Relaxed structures from a DFT study of cyclo[CCH2CH2CHCCHCH2CH] adsorbed on Ir(111)

They can include metastable forms and reference structures, such as a clean host or a free molecule. Learned potentials proposed many of the starting structures, and made any amorphous part.

A slab (C8H9Ir96), relaxed in rev-vdW-DF2 with the first 64 atoms held:
113
Lattice="10.9144 0 0 -5.4572 9.4522 0 0 0 27.5" pbc="T T F"
Ir 1.364 0.788 6
Ir 4.093 0.788 6
Ir 6.822 0.788 6
Ir 9.55 0.788 6
Ir 0 3.151 6
Ir 2.729 3.151 6
Ir 5.457 3.151 6
Ir 8.186 3.151 6
Ir -1.364 5.514 6
Ir 1.364 5.514 6
Ir 4.093 5.514 6
Ir 6.822 5.514 6
Ir -2.729 7.877 6
Ir 0 7.877 6
Ir 2.729 7.877 6
Ir 5.457 7.877 6
Ir 0 0 8.228
Ir 2.729 0 8.228
Ir 5.457 0 8.228
Ir 8.186 0 8.228
Ir -1.364 2.363 8.228
Ir 1.364 2.363 8.228
Ir 4.093 2.363 8.228
Ir 6.822 2.363 8.228
Ir -2.729 4.726 8.228
Ir 0 4.726 8.228
Ir 2.729 4.726 8.228
Ir 5.457 4.726 8.228
Ir -4.093 7.089 8.228
Ir -1.364 7.089 8.228
Ir 1.364 7.089 8.228
Ir 4.093 7.089 8.228
Ir 0 1.575 10.456
Ir 2.729 1.575 10.456
Ir 5.457 1.575 10.456
Ir 8.186 1.575 10.456
Ir -1.364 3.938 10.456
Ir 1.364 3.938 10.456
Ir 4.093 3.938 10.456
Ir 6.822 3.938 10.456
Ir -2.729 6.301 10.456
Ir 0 6.301 10.456
Ir 2.729 6.301 10.456
Ir 5.457 6.301 10.456
Ir -4.093 8.665 10.456
Ir -1.364 8.665 10.456
Ir 1.364 8.665 10.456
Ir 4.093 8.665 10.456
Ir 1.364 0.788 12.684
Ir 4.093 0.788 12.684
Ir 6.822 0.788 12.684
Ir 9.55 0.788 12.684
Ir 0 3.151 12.684
Ir 2.729 3.151 12.684
Ir 5.457 3.151 12.684
Ir 8.186 3.151 12.684
Ir -1.364 5.514 12.684
Ir 1.364 5.514 12.684
Ir 4.093 5.514 12.684
Ir 6.822 5.514 12.684
Ir -2.729 7.877 12.684
Ir 0 7.877 12.684
Ir 2.729 7.877 12.684
Ir 5.457 7.877 12.684
Ir 0.004 0.005 14.903
Ir 2.727 0.014 14.893
Ir 5.459 0.003 14.899
Ir -1.338 2.36 14.91
Ir 1.37 2.368 14.921
Ir 4.076 2.369 14.913
Ir 6.82 2.361 14.899
Ir -2.723 4.72 14.905
Ir 0.017 4.722 14.905
Ir 2.715 4.713 14.941
Ir 5.445 4.722 14.891
Ir -1.365 7.094 14.893
Ir 1.376 7.071 14.907
Ir 4.085 7.079 14.905
Ir 6.808 7.095 14.89
Ir 2.737 9.447 14.894
Ir 5.493 1.556 17.081
Ir 8.191 1.559 17.079
Ir 4.156 3.904 17.13
Ir 6.826 3.937 17.071
Ir -1.428 3.97 17.065
Ir -2.746 6.315 17.077
Ir 5.475 6.306 17.067
Ir -0.051 6.359 17.061
Ir -4.089 8.647 17.065
Ir -1.362 8.664 17.073
Ir 1.381 8.667 17.079
Ir 4.092 8.665 17.083
Ir 2.787 1.533 17.152
Ir 0.025 1.551 17.183
Ir 2.752 6.294 17.193
Ir 1.287 4.022 17.363
C 0.917 2.436 18.812
C 2.426 5.084 18.83
C 3.565 4.175 19.145
C 2.256 1.928 19.19
H -0.897 3.522 19.176
C 0.207 3.586 19.294
H 0.95 6.449 19.616
H 2.2 0.951 19.697
H 4.377 4.713 19.668
C 3.268 2.855 19.871
H 4.216 2.298 19.956
C 1.562 5.602 19.97
C 0.622 4.484 20.45
H 2.209 5.978 20.783
H 2.95 3.068 20.914
H -0.28 4.924 20.899
H 1.097 3.864 21.225

A slab (C8H9Ir96), relaxed in rev-vdW-DF2 with the first 64 atoms held:
113
Lattice="10.9144 0 0 -5.4572 9.4522 0 0 0 27.5" pbc="T T F"
Ir 1.364 0.788 6
Ir 4.093 0.788 6
Ir 6.822 0.788 6
Ir 9.55 0.788 6
Ir 0 3.151 6
Ir 2.729 3.151 6
Ir 5.457 3.151 6
Ir 8.186 3.151 6
Ir -1.364 5.514 6
Ir 1.364 5.514 6
Ir 4.093 5.514 6
Ir 6.822 5.514 6
Ir -2.729 7.877 6
Ir 0 7.877 6
Ir 2.729 7.877 6
Ir 5.457 7.877 6
Ir 0 0 8.228
Ir 2.729 0 8.228
Ir 5.457 0 8.228
Ir 8.186 0 8.228
Ir -1.364 2.363 8.228
Ir 1.364 2.363 8.228
Ir 4.093 2.363 8.228
Ir 6.822 2.363 8.228
Ir -2.729 4.726 8.228
Ir 0 4.726 8.228
Ir 2.729 4.726 8.228
Ir 5.457 4.726 8.228
Ir -4.093 7.089 8.228
Ir -1.364 7.089 8.228
Ir 1.364 7.089 8.228
Ir 4.093 7.089 8.228
Ir 0 1.575 10.456
Ir 2.729 1.575 10.456
Ir 5.457 1.575 10.456
Ir 8.186 1.575 10.456
Ir -1.364 3.938 10.456
Ir 1.364 3.938 10.456
Ir 4.093 3.938 10.456
Ir 6.822 3.938 10.456
Ir -2.729 6.301 10.456
Ir 0 6.301 10.456
Ir 2.729 6.301 10.456
Ir 5.457 6.301 10.456
Ir -4.093 8.665 10.456
Ir -1.364 8.665 10.456
Ir 1.364 8.665 10.456
Ir 4.093 8.665 10.456
Ir 1.364 0.788 12.684
Ir 4.093 0.788 12.684
Ir 6.822 0.788 12.684
Ir 9.55 0.788 12.684
Ir 0 3.151 12.684
Ir 2.729 3.151 12.684
Ir 5.457 3.151 12.684
Ir 8.186 3.151 12.684
Ir -1.364 5.514 12.684
Ir 1.364 5.514 12.684
Ir 4.093 5.514 12.684
Ir 6.822 5.514 12.684
Ir -2.729 7.877 12.684
Ir 0 7.877 12.684
Ir 2.729 7.877 12.684
Ir 5.457 7.877 12.684
Ir 8.193 0.008 14.904
Ir 1.361 2.367 14.884
Ir 4.091 2.366 14.88
Ir 6.829 2.368 14.893
Ir 9.545 2.36 14.892
Ir -0.004 4.722 14.902
Ir 2.738 4.708 14.9
Ir 5.463 4.692 14.934
Ir 8.185 4.715 14.911
Ir -4.083 7.076 14.902
Ir -1.364 7.101 14.916
Ir 1.364 7.088 14.904
Ir 4.101 7.073 14.902
Ir -2.705 9.448 14.915
Ir -5.445 9.451 14.897
Ir 0 9.45 14.915
Ir 5.499 1.532 17.126
Ir 0.008 1.561 17.074
Ir 2.723 1.555 17.105
Ir -1.344 3.924 17.075
Ir 1.351 3.933 17.067
Ir -2.718 6.306 17.089
Ir 0.004 6.28 17.088
Ir 2.749 6.271 17.077
Ir 5.471 6.302 17.089
Ir -4.094 8.642 17.085
Ir 1.412 8.575 17.063
Ir 4.129 8.643 17.076
Ir 8.192 1.553 17.173
Ir 4.078 3.944 17.183
Ir 6.843 3.968 17.192
Ir -1.331 8.639 17.291
C 4.042 1.629 18.66
C 6.84 1.665 18.745
C 4.171 0.264 19.243
C 4.155 3.032 19.156
C 6.717 3.091 19.162
H 1.703 9.033 19.197
C 6.739 0.491 19.706
H 3.251 3.365 19.692
H 7.601 3.451 19.717
H -2.217 9.36 19.713
C 5.425 3.45 19.895
H 5.393 4.536 20.072
C 5.337 0.104 20.218
H 7.42 0.656 20.564
H -0.08 8.516 20.577
H 5.438 2.968 20.898
H 5.087 0.727 21.099
